Relaxed crystal structures

Cs2Mn4SnTe3 (Amm2), relaxed in r2SCAN+rVV10:
{"group": "Amm2", "cell": {"a": 6.315, "b": 6.313, "c": 15.825}, "sites": [["Cs", "2b", 0.5, 0, 0.25], ["Cs", "2a", 0, 0, 0.7495], ["Mn", "8f", 0.2358, 0.2359, 0.0042], ["Sn", "2a", 0, 0, 0.1122], ["Te", "2b", 0.5, 0, 0.5963], ["Te", "2b", 0.5, 0, 0.8987], ["Te", "2a", 0, 0, 0.3998]]}
